Relaxed structures from a DFT study of self-trapped holes (a peroxide at charge +2) in amorphous In-Ga-Zn oxide (In:Ga:Zn = 2:1:1)

They can include metastable forms and reference structures, such as a clean host or a free molecule. Learned potentials proposed many of the starting structures, and made any amorphous part.

A periodic cell (Ga18In36O99Zn18, charge +2), relaxed in r2SCAN:
171
Lattice="13.1053 0 0 0 13.1053 0 0 0 13.1053" pbc="T T T"
O 2.146 2.134 0.252
O 2.347 5.481 0.291
O 10.531 6.74 0.336
O 9.004 4.321 0.41
In 11.151 4.619 0.439
In 2.801 11.025 0.396
In 8.565 0 0.509
Zn 11.798 11.539 0.459
O 6.468 0.436 0.608
O 12.393 1.15 0.598
Ga 1.061 0.676 0.718
In 4.442 5.557 0.726
In 8.229 6.324 0.69
O 7.901 8.354 1.007
Ga 9.017 9.841 0.964
In 5.772 2.36 1.148
O 1.846 9.323 1.208
In 1.07 6.881 1.312
O 4.886 8.72 1.506
O 10.298 12.406 1.531
O 12.713 5.4 1.617
O 6.302 5.995 1.727
In 5.585 11.854 1.884
O 8.854 1.598 2.002
In 10.932 1.302 2.075
O 12.682 11.221 2.101
O 4.32 1.286 2.238
In 2.712 2.694 2.206
O 10.969 3.426 2.378
O 12.701 8.077 2.409
Ga 0.437 9.678 2.352
O 3.592 11.217 2.385
O 1.55 0.414 2.512
O 4.013 4.349 2.485
In 10.688 7.643 2.543
O 9.93 9.61 2.55
O 7.102 10.574 2.504
In 8.888 3.824 2.568
O 6.828 3.149 2.725
O 9.265 6.046 2.742
In 6.576 8.495 2.68
O 2.553 7.066 2.761
In 3.293 9.002 2.872
O 0.89 2.982 3.166
In 10.952 11.357 3.329
In 12.6 4.451 3.425
Zn 7.673 1.369 3.524
In 6.065 4.99 3.57
O 6.361 13.079 3.553
Zn 3.082 5.54 3.737
Zn 2.213 11.97 3.652
O 11.53 0.486 3.906
O 1.515 9.938 3.922
Ga 4.725 0.762 3.963
Zn 7.65 11.448 4.133
In 0.376 1.157 4.154
O 6.866 7.25 4.304
O 4.825 9.028 4.324
O 3.062 2.438 4.502
O 7.946 4.524 4.642
O 10.336 7.873 4.729
O 9.421 11.749 4.667
O 3.83 12.544 4.821
O 4.655 5.719 4.877
In 8.724 6.486 4.893
O 8.749 1.744 5.006
O 4.488 2.351 4.966
O 1.666 5.1 5.049
O 11.6 5.099 5.063
O 11.983 10.499 5.075
Zn 10.028 0.389 5.311
Ga 0.391 9.438 5.35
O 1.113 12.663 5.288
Ga 5.03 7.471 5.388
Zn 4.722 10.718 5.378
O 0.354 7.591 5.613
O 0.214 2.616 5.737
Ga 1.896 3.389 5.699
Zn 10.367 9.622 5.746
O 6.586 11.005 5.668
Ga 1.813 6.529 6.237
O 3.16 7.748 6.151
In 8.174 3.222 6.326
In 11.553 6.882 6.314
In 11.954 3.845 6.706
In 2.793 12.754 6.726
O 9.548 6.274 6.853
O 3.597 10.855 6.909
In 12.828 12.123 6.888
O 10.981 0.112 6.99
Zn 4.671 2.465 7.013
O 5.867 7.34 6.983
O 0.786 10.242 6.989
O 2.755 2.934 7.195
O 10.055 3.224 7.235
O 9.307 10.335 7.189
Ga 7.506 10.738 7.158
O 6.633 2.094 7.317
O 11.197 8.634 7.412
In 2.56 9.191 7.56
O 4.359 0.59 7.839
Zn 5.758 5.663 7.835
O 1.128 0.33 7.877
Zn 6.258 0.264 7.85
O 7.479 4.631 7.869
O 2.107 5.497 7.9
O 12.32 5.572 7.918
Zn 10.706 1.717 8.175
O 7.718 12.285 8.204
O 0.96 7.961 8.339
O 4.879 4.009 8.386
Ga 8.928 5.614 8.45
Zn 5.498 8.475 8.476
O 7.026 9.604 8.505
In 9.982 12.011 8.509
O 12.406 2.778 8.63
Ga 3.024 4.005 8.747
In 9.531 8.754 8.766
O 12.066 11.412 8.812
Ga 0.762 6.264 8.921
In 12.591 9.343 8.852
Zn 6.606 3.222 9.027
Ga 0.759 1.685 9.06
O 3.834 9.13 9.182
O 8.314 7.19 9.277
Zn 3.431 0.576 9.587
O 9.993 0.752 9.646
O 5.53 6.717 9.633
O 2.328 2.443 9.734
In 11.682 4.325 9.946
O 9.715 4.793 9.894
O 9.303 10.572 9.95
O 2.462 12.008 9.931
O 11.173 8.303 10.117
Ga 3.651 10.648 10.173
In 7.218 10.85 10.211
O 5.24 11.53 10.271
O 0.199 5.447 10.449
O 0.101 0.902 10.581
O 7.619 2.78 10.556
O 3.281 4.696 10.576
O 2.336 7.131 10.572
O 0.604 9.848 10.621
Ga 8.541 1.211 10.707
Ga 4.039 6.428 10.677
Ga 7.058 7.22 10.655
In 0.438 11.944 10.707
O 7.476 12.864 11.012
O 4.401 1.264 11.102
O 6.705 8.967 11.227
Ga 1.666 8.605 11.435
Zn 8.513 4.282 11.466
Zn 10.056 10.961 11.635
In 3.282 2.875 11.748
Zn 1.555 5.614 11.722
In 11.531 1.258 11.753
O 11.538 3.444 11.849
O 7.606 5.974 11.829
O 3.198 9.682 11.821
O 11.624 12.127 11.765
In 5.572 12.915 11.847
In 11.508 8.023 12.109
O 9.511 1.291 12.292
O 4.739 6.953 12.287
O 0.441 7.657 12.504
In 5.202 9.003 12.632
O 1.349 12.271 12.792
O 8.421 11.136 12.895
O 4.856 3.621 12.959
O 10.705 9.714 13.015
O 4.923 11.28 13.07

A periodic cell (Ga18In36O99Zn18, charge +2), relaxed in HSE06:
171
Lattice="13.1053 0 0 0 13.1053 0 0 0 13.1053" pbc="T T T"
O 2.142 2.147 0.275
O 2.353 5.502 0.277
O 10.546 6.742 0.326
O 9.013 4.342 0.393
In 11.15 4.63 0.427
In 2.812 11.033 0.408
In 8.574 0.01 0.529
Zn 11.767 11.516 0.477
O 6.474 0.439 0.612
O 12.399 1.161 0.618
Ga 1.065 0.685 0.748
In 4.445 5.528 0.71
In 8.228 6.332 0.676
Ga 9.031 9.832 0.948
O 7.915 8.351 1.021
In 5.753 2.345 1.155
O 1.853 9.348 1.216
In 1.066 6.867 1.301
O 4.906 8.738 1.506
O 12.727 5.373 1.595
O 10.3 12.419 1.553
O 6.308 5.965 1.698
In 5.593 11.836 1.883
O 8.866 1.607 2.007
In 10.938 1.302 2.089
O 12.663 11.19 2.11
O 4.296 1.312 2.244
In 2.699 2.713 2.224
O 10.955 3.429 2.356
O 12.695 8.062 2.382
Ga 0.438 9.661 2.357
O 3.603 11.219 2.388
O 1.53 0.406 2.54
In 8.88 3.83 2.518
O 3.998 4.356 2.47
In 10.687 7.646 2.542
O 9.942 9.603 2.53
O 7.09 10.576 2.529
O 6.829 3.159 2.696
O 9.276 6.042 2.723
In 6.588 8.515 2.68
O 2.528 7.087 2.754
In 3.298 9.001 2.855
O 0.88 2.977 3.182
In 10.945 11.342 3.333
In 12.58 4.43 3.391
Zn 7.663 1.391 3.521
In 6.082 5.003 3.544
O 6.343 13.091 3.532
Zn 3.088 5.564 3.721
Zn 2.202 11.959 3.662
O 11.538 0.513 3.911
O 1.51 9.928 3.922
Ga 4.705 0.754 3.951
In 0.378 1.158 4.182
Zn 7.635 11.469 4.153
O 6.889 7.266 4.282
O 4.806 9.018 4.323
O 3.075 2.444 4.523
O 7.946 4.518 4.621
O 9.419 11.757 4.649
O 10.337 7.846 4.718
O 4.679 5.738 4.833
O 3.814 12.548 4.821
In 8.726 6.473 4.866
O 8.697 1.704 5.042
O 4.462 2.329 4.968
O 11.966 10.449 5.042
O 1.711 5.101 5.061
O 11.651 5.085 5.051
Zn 10.032 0.389 5.306
Ga 0.384 9.434 5.349
O 1.099 12.668 5.319
Ga 5.026 7.473 5.384
Zn 4.709 10.711 5.382
O 0.359 7.59 5.647
Ga 1.908 3.395 5.711
O 6.571 11.009 5.681
O 0.235 2.616 5.759
Zn 10.38 9.589 5.768
Ga 1.822 6.521 6.241
O 3.16 7.743 6.176
In 8.184 3.228 6.315
In 11.552 6.867 6.296
In 11.958 3.837 6.696
In 2.796 12.755 6.724
O 9.557 6.234 6.812
O 3.551 10.849 6.887
In 12.845 12.134 6.934
O 10.991 0.092 6.986
Zn 4.669 2.471 7.024
O 5.85 7.34 6.979
O 0.76 10.234 6.99
O 2.764 2.953 7.21
O 10.072 3.192 7.191
O 9.294 10.301 7.195
Ga 7.499 10.718 7.159
O 6.636 2.115 7.314
O 11.193 8.598 7.43
In 2.533 9.19 7.56
Zn 6.279 0.28 7.805
O 4.362 0.581 7.831
Zn 5.776 5.668 7.848
O 1.147 0.333 7.896
O 7.497 4.636 7.861
O 2.092 5.499 7.911
O 12.314 5.561 7.89
Zn 10.715 1.702 8.167
O 7.718 12.274 8.178
O 4.881 4.021 8.402
Ga 8.942 5.628 8.428
O 0.954 7.972 8.387
Zn 5.466 8.474 8.471
O 6.979 9.619 8.509
In 9.966 12.003 8.488
O 12.406 2.777 8.64
Ga 3.027 4.013 8.761
In 9.556 8.765 8.792
O 12.035 11.392 8.799
Ga 0.721 6.258 8.893
In 12.587 9.35 8.862
Zn 6.624 3.229 9.019
Ga 0.76 1.685 9.078
O 3.807 9.16 9.167
O 8.327 7.208 9.255
Zn 3.446 0.573 9.589
O 9.958 0.733 9.609
O 5.535 6.73 9.645
O 2.322 2.45 9.75
O 9.741 4.809 9.863
O 9.279 10.58 9.944
In 11.689 4.306 9.956
O 2.462 12.019 9.963
O 11.178 8.34 10.143
Ga 3.642 10.654 10.184
In 7.198 10.855 10.194
O 5.231 11.524 10.297
O 0.179 5.466 10.439
O 7.645 2.777 10.545
O 0.081 0.891 10.582
O 3.284 4.691 10.594
O 2.368 7.144 10.6
Ga 7.073 7.244 10.64
O 0.618 9.867 10.621
Ga 8.541 1.195 10.701
Ga 4.053 6.419 10.696
In 0.461 11.951 10.763
O 7.456 12.862 10.995
O 4.388 1.246 11.13
O 6.7 8.976 11.238
Zn 8.521 4.299 11.436
Ga 1.671 8.614 11.43
Zn 10.053 10.979 11.623
Zn 1.565 5.628 11.697
In 11.545 1.253 11.787
In 3.279 2.858 11.759
O 7.643 6.005 11.808
O 3.204 9.687 11.833
O 11.64 12.127 11.784
O 11.53 3.44 11.853
In 5.576 12.91 11.857
In 11.52 8.028 12.119
O 9.523 1.249 12.277
O 4.761 6.939 12.3
O 0.444 7.68 12.508
In 5.19 8.991 12.63
O 1.377 12.29 12.818
O 8.44 11.157 12.919
O 4.852 3.598 12.961
O 10.697 9.713 12.995
O 4.92 11.291 13.082

A periodic cell (Ga18In36O99Zn18, charge +1, net moment 1 μB), relaxed in r2SCAN:
171
Lattice="13.1053 0 0 0 13.1053 0 0 0 13.1053" pbc="T T T"
O 4.904 11.319 0.043
O 2.159 2.107 0.232
O 2.35 5.508 0.294
O 8.978 4.342 0.425
In 11.114 4.638 0.435
O 10.499 6.762 0.35
In 2.795 11.014 0.411
Zn 11.817 11.572 0.46
O 6.484 0.469 0.585
O 12.38 1.109 0.572
In 8.563 13.085 0.572
Ga 1.053 0.665 0.688
In 4.438 5.566 0.773
In 8.124 6.327 0.773
Ga 9.013 9.826 0.92
O 7.818 8.393 1.029
In 5.749 2.369 1.095
O 1.83 9.315 1.21
In 1.049 6.898 1.296
O 10.315 12.393 1.533
O 12.679 5.432 1.605
O 4.88 8.653 1.552
O 6.278 5.844 1.818
O 8.879 1.56 2.04
In 5.455 12.089 1.981
In 10.956 1.308 2.084
O 12.658 11.212 2.113
O 4.357 1.244 2.229
In 2.66 2.607 2.236
O 10.938 3.443 2.353
O 12.68 8.089 2.4
Ga 0.431 9.684 2.365
O 3.546 11.202 2.418
O 1.56 0.379 2.469
O 3.96 4.276 2.504
In 10.672 7.64 2.531
O 9.871 9.601 2.542
O 7.016 10.76 2.49
In 8.872 3.821 2.578
O 6.863 3.085 2.655
O 9.235 6.052 2.752
O 2.514 7.071 2.757
In 6.572 8.713 2.766
In 3.276 8.995 2.892
O 0.71 2.903 2.955
In 10.915 11.345 3.333
In 12.582 4.442 3.399
Zn 7.659 1.38 3.562
In 5.935 4.705 3.629
O 6.288 0.08 3.662
Zn 3.088 5.565 3.712
Zn 2.245 11.989 3.687
O 11.564 0.484 3.905
O 1.498 9.907 3.936
Ga 4.633 1.039 4.095
In 0.421 1.153 4.136
Zn 7.595 11.602 4.14
O 4.791 9.102 4.344
O 2.915 2.184 4.403
O 6.931 7.534 4.406
O 9.391 11.828 4.648
O 7.879 4.546 4.655
O 10.351 7.837 4.716
O 4.684 5.803 4.809
O 3.864 12.636 4.842
In 8.665 6.513 4.877
O 8.829 1.846 4.962
O 5.186 2.582 5.013
O 1.724 5.027 5.024
O 11.622 5.057 5.066
O 11.963 10.458 5.057
Zn 10.06 0.442 5.29
Ga 0.371 9.386 5.344
O 1.116 12.638 5.282
Ga 5.118 7.523 5.356
Zn 4.72 10.81 5.38
Ga 2.021 3.289 5.619
O 0.361 7.533 5.616
O 0.286 2.608 5.711
O 6.594 10.989 5.667
Zn 10.382 9.555 5.753
O 3.163 7.733 6.126
Ga 1.852 6.476 6.201
In 8.204 3.248 6.343
In 11.546 6.833 6.301
In 12.025 3.803 6.697
In 2.816 12.819 6.717
O 9.53 6.279 6.838
O 3.554 10.886 6.889
In 12.841 12.109 6.875
O 10.992 0.118 6.986
Zn 4.827 2.5 6.961
O 5.842 7.337 7.004
O 0.754 10.198 6.984
O 2.891 2.911 7.133
Ga 7.526 10.705 7.14
O 10.099 3.247 7.244
O 9.327 10.302 7.174
O 11.219 8.59 7.412
O 6.788 2.074 7.452
In 2.566 9.181 7.519
O 4.424 0.61 7.833
O 1.132 0.331 7.867
Zn 6.309 0.256 7.888
O 7.499 4.651 7.89
O 2.115 5.451 7.875
O 12.322 5.542 7.918
Zn 5.774 5.67 7.859
Zn 10.7 1.721 8.179
O 7.764 12.252 8.182
O 4.932 4.001 8.402
O 0.989 7.939 8.361
Ga 8.943 5.639 8.456
Zn 5.489 8.478 8.492
O 7.022 9.602 8.505
In 9.991 12.012 8.495
O 12.425 2.761 8.634
Ga 3.069 3.975 8.709
In 9.559 8.754 8.77
In 12.618 9.329 8.837
O 12.071 11.402 8.798
Ga 0.773 6.232 8.892
Ga 0.773 1.669 9.069
Zn 6.661 3.242 9.082
O 3.818 9.144 9.161
O 8.326 7.21 9.296
Zn 3.488 0.58 9.574
O 10.006 0.76 9.663
O 2.354 2.433 9.698
O 5.549 6.726 9.659
In 11.688 4.319 9.935
O 9.731 4.833 9.908
O 9.317 10.572 9.942
O 2.486 12.031 9.942
O 11.196 8.308 10.119
Ga 3.643 10.639 10.18
In 7.23 10.853 10.203
O 5.241 11.502 10.296
O 0.232 5.413 10.431
O 0.119 0.902 10.597
O 7.656 2.808 10.621
O 3.302 4.685 10.558
O 2.377 7.124 10.598
O 0.652 9.852 10.588
Ga 8.544 1.215 10.736
Ga 4.072 6.411 10.719
Ga 7.071 7.247 10.678
In 0.46 11.941 10.707
O 7.442 12.884 10.943
O 4.42 1.262 11.117
O 6.707 8.99 11.248
Ga 1.686 8.6 11.427
Zn 8.534 4.326 11.499
Zn 10.068 10.976 11.629
In 11.517 1.249 11.735
In 3.285 2.874 11.735
Zn 1.576 5.61 11.713
O 11.506 3.444 11.844
O 3.219 9.677 11.835
O 11.643 12.112 11.751
O 7.625 6.018 11.865
In 5.573 12.887 11.862
In 11.496 8.014 12.113
O 9.512 1.238 12.316
O 4.776 6.953 12.322
O 0.434 7.663 12.48
In 5.239 9.018 12.698
O 1.335 12.242 12.784
O 4.842 3.655 12.938
O 8.428 11.145 12.864
O 10.693 9.707 13.005

A periodic cell (Ga18In36O99Zn18, charge +1, net moment 1 μB), relaxed in HSE06:
171
Lattice="13.1053 0 0 0 13.1053 0 0 0 13.1053" pbc="T T T"
O 4.893 11.338 0.052
O 2.158 2.126 0.264
O 2.356 5.526 0.278
O 10.523 6.766 0.338
O 8.992 4.366 0.4
In 11.121 4.649 0.416
In 2.802 11.023 0.428
Zn 11.778 11.542 0.48
In 8.572 -0.001 0.585
O 6.491 0.471 0.592
O 12.385 1.133 0.592
Ga 1.056 0.68 0.722
In 4.437 5.531 0.743
In 8.135 6.34 0.744
Ga 9.02 9.829 0.917
O 7.846 8.388 1.045
In 5.726 2.35 1.113
O 1.833 9.337 1.219
In 1.049 6.885 1.286
O 4.891 8.685 1.541
O 12.697 5.404 1.575
O 10.314 12.413 1.557
O 6.283 5.848 1.766
O 8.888 1.579 2.043
In 5.467 12.059 1.98
In 10.962 1.311 2.1
O 12.639 11.183 2.122
O 4.335 1.252 2.231
In 2.654 2.619 2.272
O 10.926 3.448 2.326
O 12.674 8.071 2.375
Ga 0.427 9.665 2.372
O 3.552 11.203 2.424
O 1.538 0.378 2.499
In 8.867 3.826 2.518
O 3.966 4.284 2.487
In 10.667 7.647 2.528
O 9.891 9.601 2.527
O 7.008 10.745 2.512
O 6.859 3.109 2.633
O 9.241 6.05 2.727
O 2.499 7.084 2.749
In 6.574 8.709 2.752
In 3.278 8.995 2.876
O 0.713 2.907 2.993
In 10.912 11.335 3.34
In 12.559 4.428 3.361
O 6.274 0.083 3.636
Zn 7.643 1.403 3.556
In 5.971 4.766 3.578
Zn 3.097 5.577 3.696
Zn 2.231 11.981 3.694
O 11.569 0.514 3.913
O 1.492 9.894 3.937
Ga 4.606 1.014 4.085
In 0.423 1.158 4.166
Zn 7.583 11.604 4.157
O 4.78 9.081 4.335
O 2.941 2.182 4.419
O 6.94 7.522 4.377
O 7.886 4.542 4.633
O 9.39 11.828 4.631
O 10.348 7.812 4.705
O 4.709 5.813 4.77
O 3.851 12.622 4.848
In 8.67 6.501 4.851
O 8.771 1.799 5.004
O 5.184 2.539 5.028
O 1.776 5.024 5.038
O 11.947 10.408 5.029
O 11.675 5.048 5.053
Zn 10.058 0.435 5.289
Ga 5.123 7.519 5.348
Ga 0.366 9.382 5.347
O 1.102 12.641 5.311
Zn 4.711 10.789 5.384
Ga 2.04 3.283 5.622
O 0.311 2.602 5.743
O 0.367 7.532 5.651
O 6.584 10.981 5.678
Zn 10.391 9.526 5.775
Ga 1.863 6.464 6.206
O 3.163 7.725 6.153
In 8.216 3.255 6.334
In 11.545 6.819 6.284
In 12.034 3.795 6.685
In 2.818 12.801 6.719
O 9.538 6.242 6.798
O 3.521 10.869 6.875
In 12.857 12.12 6.918
O 11.001 0.098 6.982
Zn 4.813 2.497 6.998
O 5.831 7.339 6.997
O 0.737 10.194 6.985
Ga 7.518 10.688 7.145
O 2.896 2.935 7.152
O 10.119 3.217 7.2
O 9.312 10.267 7.186
O 6.782 2.098 7.443
O 11.214 8.555 7.432
In 2.541 9.174 7.521
Zn 6.328 0.274 7.848
O 4.42 0.591 7.832
O 1.153 0.329 7.886
O 7.514 4.657 7.88
O 2.104 5.46 7.893
O 12.319 5.531 7.892
Zn 5.789 5.676 7.868
Zn 10.711 1.706 8.169
O 7.764 12.246 8.156
O 4.93 4.018 8.426
Ga 8.954 5.656 8.432
O 0.979 7.954 8.408
Zn 5.456 8.479 8.482
O 6.969 9.624 8.513
In 9.974 12.005 8.477
O 12.426 2.76 8.643
Ga 3.066 3.987 8.725
In 9.585 8.767 8.799
In 12.613 9.339 8.847
O 12.036 11.381 8.779
Ga 0.737 6.233 8.869
Ga 0.773 1.668 9.082
Zn 6.675 3.252 9.073
O 3.792 9.169 9.152
O 8.335 7.23 9.271
Zn 3.494 0.578 9.58
O 9.974 0.743 9.628
O 2.345 2.441 9.715
O 5.55 6.741 9.666
In 11.694 4.306 9.937
O 9.755 4.851 9.874
O 9.291 10.582 9.94
O 2.483 12.039 9.97
O 11.2 8.348 10.146
Ga 3.636 10.647 10.19
In 7.208 10.857 10.192
O 5.232 11.498 10.327
O 0.206 5.439 10.422
O 0.098 0.891 10.595
O 7.683 2.805 10.605
O 3.297 4.681 10.581
O 2.401 7.138 10.619
O 0.657 9.873 10.595
Ga 8.544 1.2 10.725
Ga 4.08 6.404 10.727
Ga 7.081 7.269 10.661
In 0.484 11.949 10.77
O 7.423 12.883 10.933
O 4.404 1.246 11.143
O 6.7 8.997 11.262
Ga 1.687 8.61 11.422
Zn 8.544 4.341 11.466
Zn 10.061 10.995 11.62
Zn 1.582 5.622 11.687
In 11.531 1.247 11.767
In 3.283 2.857 11.751
O 11.501 3.443 11.839
O 7.657 6.046 11.839
O 3.219 9.685 11.846
O 11.656 12.115 11.772
In 5.576 12.889 11.875
In 11.511 8.029 12.125
O 9.523 1.207 12.296
O 4.79 6.939 12.327
O 0.439 7.686 12.486
In 5.213 9.005 12.683
O 1.363 12.267 12.813
O 4.847 3.627 12.938
O 8.447 11.171 12.893
O 10.685 9.713 12.991

A periodic cell (Ga18In36O99Zn18, charge +1, net moment 1 μB), relaxed in HSE06:
171
Lattice="13.1053 0 0 0 13.1053 0 0 0 13.1053" pbc="T T T"
O 4.877 11.377 0.087
O 2.151 2.127 0.237
O 2.35 5.534 0.279
O 10.545 6.742 0.332
O 8.976 4.38 0.356
In 11.123 4.666 0.396
In 2.802 11.015 0.435
Zn 11.929 11.879 0.511
O 6.505 0.499 0.594
O 12.363 0.998 0.567
In 8.572 0.012 0.694
Ga 1.081 0.679 0.69
In 4.413 5.545 0.809
In 7.996 6.309 0.768
Ga 8.937 9.757 0.84
O 7.696 8.373 0.988
In 5.666 2.354 1.051
O 1.825 9.334 1.216
In 1.048 6.903 1.283
O 12.696 5.429 1.577
O 4.864 8.681 1.57
O 10.332 12.456 1.611
O 6.235 5.758 1.859
In 5.421 12.113 2.023
O 12.592 11.168 2.12
In 11.021 1.349 2.154
O 8.932 1.582 2.227
O 4.336 1.278 2.253
In 2.598 2.597 2.274
O 10.919 3.48 2.27
In 8.852 3.843 2.434
O 12.661 8.084 2.362
Ga 0.421 9.677 2.359
O 3.533 11.198 2.447
O 1.525 0.347 2.462
O 6.877 3.094 2.516
O 3.911 4.238 2.526
In 10.665 7.599 2.474
O 9.772 9.506 2.476
O 6.971 10.77 2.513
O 9.19 6.041 2.689
O 2.515 7.083 2.734
In 6.549 8.746 2.789
O 0.604 2.853 2.875
In 3.263 9.002 2.906
In 12.566 4.428 3.346
In 10.826 11.17 3.259
Zn 7.488 1.494 3.573
O 6.263 0.077 3.655
In 5.866 4.487 3.707
Zn 3.122 5.608 3.713
Zn 2.261 12.012 3.713
O 1.477 9.878 3.931
O 11.601 0.679 4.002
Ga 4.581 1.181 4.149
In 0.515 1.185 4.197
Zn 7.558 11.639 4.15
O 2.76 2.076 4.391
O 6.972 7.582 4.421
O 4.786 9.093 4.352
O 7.952 4.436 4.62
O 9.395 11.792 4.597
O 10.335 7.767 4.675
O 4.741 5.805 4.784
In 8.652 6.464 4.803
O 5.5 2.596 4.945
O 11.903 10.321 4.945
O 3.893 12.696 4.852
O 1.78 5.018 5.014
O 11.661 5.022 5.034
O 8.641 1.571 5.163
Zn 10.187 0.296 5.288
Ga 5.164 7.517 5.341
Ga 0.335 9.349 5.314
O 1.118 12.619 5.325
Zn 4.734 10.831 5.385
Ga 2.077 3.286 5.615
O 0.348 7.5 5.627
O 6.608 10.984 5.691
O 0.346 2.626 5.775
Zn 10.381 9.477 5.783
O 3.154 7.717 6.127
Ga 1.853 6.458 6.191
In 11.527 6.79 6.257
In 8.176 3.343 6.411
In 12.04 3.783 6.672
In 2.866 12.862 6.706
O 9.523 6.171 6.765
O 3.49 10.894 6.831
Zn 4.948 2.561 6.855
O 11.032 0.065 7.025
O 5.819 7.363 7.015
O 0.697 10.16 6.963
In 12.916 12.122 6.958
O 3.024 2.93 7.085
O 10.123 3.104 7.064
O 9.348 10.275 7.206
Ga 7.556 10.717 7.154
O 11.21 8.519 7.422
O 6.863 2.109 7.508
In 2.548 9.182 7.48
O 4.47 0.614 7.841
Zn 6.355 0.288 7.908
O 1.187 0.352 7.889
O 7.506 4.701 7.942
O 2.09 5.406 7.856
O 12.302 5.511 7.889
Zn 5.773 5.714 7.9
O 7.835 12.289 8.129
Zn 10.7 1.7 8.183
O 4.966 4.027 8.414
Ga 8.954 5.713 8.445
O 1.006 7.915 8.366
Zn 5.457 8.524 8.486
O 6.975 9.67 8.524
In 10.009 12.011 8.535
O 12.403 2.75 8.646
Ga 3.105 3.965 8.682
Ga 0.745 6.202 8.843
In 9.617 8.802 8.827
In 12.645 9.305 8.821
O 12.085 11.375 8.817
Ga 0.77 1.675 9.089
Zn 6.657 3.268 9.128
O 3.781 9.203 9.124
O 8.35 7.274 9.281
Zn 3.524 0.585 9.574
O 10.02 0.781 9.705
O 2.353 2.452 9.677
O 5.553 6.777 9.682
In 11.703 4.315 9.933
O 9.762 4.853 9.851
O 9.309 10.604 9.979
O 2.493 12.059 9.984
O 11.242 8.318 10.118
Ga 3.632 10.653 10.201
In 7.218 10.868 10.22
O 5.234 11.496 10.347
O 0.225 5.431 10.411
O 3.314 4.685 10.549
O 0.107 0.893 10.601
O 7.69 2.82 10.639
O 2.429 7.144 10.623
O 0.7 9.862 10.554
Ga 7.085 7.3 10.666
In 0.476 11.934 10.732
Ga 8.54 1.212 10.78
Ga 4.101 6.397 10.758
O 7.392 12.915 10.876
O 4.406 1.259 11.159
O 6.704 9.02 11.275
Ga 1.708 8.612 11.422
Zn 8.553 4.37 11.455
In 11.494 1.248 11.717
In 3.271 2.881 11.725
Zn 1.591 5.644 11.684
Zn 10.068 11.007 11.693
O 11.5 3.433 11.831
O 7.654 6.064 11.83
O 11.654 12.114 11.758
O 3.24 9.683 11.855
In 5.578 12.89 11.889
In 11.511 8.008 12.108
O 9.503 1.196 12.363
O 4.81 6.928 12.36
O 0.446 7.688 12.47
In 5.242 8.991 12.726
O 1.327 12.23 12.813
O 4.808 3.671 12.921
O 10.54 9.597 12.931
O 8.419 11.214 12.921
